Relaxed structures from a DFT study of gaseous Pt(CO)4; name: tetracarbonylplatinum

They can include metastable forms and fragments. An ion may have rearranged or come apart. Learned potentials proposed many of the starting structures.

The neutral form of Pt(CO)4 (4 C, 4 O and 1 Pt atoms, singlet), relaxed in ωB97X-D3(BJ):
9
pbc="F F F"
Pt -0.002 0 0.001
C -1.912 -0.51 0.138
O -3.004 -0.803 0.215
C 0.622 0.716 1.74
O 0.982 1.125 2.733
C 0.213 1.387 -1.397
O 0.338 2.179 -2.198
C 1.074 -1.592 -0.479
O 1.69 -2.502 -0.753

The cation of Pt(CO)4 (4 C, 4 O and 1 Pt atoms, charge +1, doublet), relaxed in ωB97X-D3(BJ):
9
pbc="F F F"
Pt -0.001 0 0
C -1.832 -0.697 -0.495
O -2.81 -1.1 -0.863
C 1.27 0.78 1.362
O 2.045 1.211 2.047
C -0.265 1.759 -0.958
O -0.469 2.763 -1.412
C 0.825 -1.841 0.09
O 1.237 -2.874 0.229

The anion of Pt(CO)4 (4 C, 4 O and 1 Pt atoms, charge -1, doublet), relaxed in ωB97X-D3(BJ):
9
pbc="F F F"
Pt 0.569 0.481 -0.479
C -2.283 -1.441 1.296
O -1.586 -1.926 2.038
C -0.002 1.127 1.22
O -0.368 1.511 2.251
C 1.317 1.686 -1.755
O 1.767 2.42 -2.531
C 0.366 -1.366 -0.897
O 0.22 -2.49 -1.143
